Relaxed point defects in Na2Mo3Se4 (P-1)

Each is one defect in a periodic cell, named by the atoms that it adds and removes. Nearby atoms may have rearranged, and its site needn't be the most stable one. Unless it was free, the lattice is the bulk crystal's, which may come from another functional.

One Se vacancy (Mo24Na16Se31), relaxed in r2SCAN:
71
Lattice="-6.643 -6.1521 -7.076 8.2363 -6.265 -7.0684 14.7413 -14.3436 0.1066" pbc="T T T"
Se 13.988 -24.259 -13.126
Se 6.6 -17.081 -13.145
Se 13.18 -20.89 -11.915
Se 5.783 -13.718 -11.779
Mo 12.691 -18.215 -11.185
Mo 5.278 -11.069 -11.087
Mo 14.023 -23.069 -10.768
Mo 6.611 -15.934 -10.768
Mo 10.503 -17.041 -10.329
Mo 3.156 -9.935 -10.272
Mo 11.822 -21.907 -9.924
Mo 4.415 -14.82 -9.922
Se 0.165 -10.917 -9.771
Se 14.924 -18.184 -9.721
Se 7.462 -18.134 -9.704
Se 7.527 -11.024 -9.691
Se 11.296 -19.231 -9.248
Na 8.832 -20.569 -8.87
Na 8.904 -13.449 -8.867
Na 1.514 -13.307 -8.91
Mo -2.102 -9.819 -8.877
Na 16.27 -20.614 -8.83
Mo 12.69 -17.075 -8.816
Mo 5.224 -17.041 -8.787
Mo 5.279 -9.917 -8.833
Se -0.821 -7.62 -8.494
Se 14.006 -14.875 -8.431
Se 6.52 -14.84 -8.398
Se 6.618 -7.683 -8.442
Se 10.516 -15.903 -7.953
Se 3.133 -8.722 -7.945
Na 4.449 -13.081 -7.282
Na 8.204 -9.796 -7.057
Na 4.508 -6.24 -7.065
Na 8.154 -16.974 -6.967
Na 15.539 -17.007 -6.972
Na 11.888 -13.432 -7.009
Na 0.73 -9.728 -7.02
Na -2.93 -6.169 -7.04
Se 5.813 -10.88 -6.116
Se 13.157 -18.071 -6.013
Se 2.345 -11.879 -5.657
Se 17.163 -19.117 -5.555
Se 9.776 -11.935 -5.617
Se 9.7 -19.114 -5.469
Na 7.47 -6.232 -5.27
Mo 18.466 -16.915 -5.191
Na 7.438 -13.36 -5.151
Mo 3.647 -9.678 -5.236
Mo 11.075 -9.744 -5.209
Mo 10.988 -16.916 -5.115
Na 14.861 -13.391 -5.146
Na 0.034 -6.11 -5.146
Se 5.038 -7.526 -4.788
Se 12.374 -14.74 -4.719
Se 16.232 -15.813 -4.29
Se 1.406 -8.571 -4.322
Se 8.847 -8.635 -4.3
Se 8.736 -15.791 -4.247
Mo 11.882 -12.02 -4.082
Mo 4.548 -4.822 -4.147
Mo 5.831 -9.719 -3.727
Mo 13.177 -16.916 -3.625
Mo 2.359 -3.649 -3.301
Mo 9.671 -10.853 -3.235
Mo 3.64 -8.549 -2.876
Mo 10.984 -15.745 -2.784
Se 10.482 -13.035 -2.169
Se 3.148 -5.835 -2.213
Se 9.697 -9.679 -0.869
Se 2.375 -2.485 -0.932
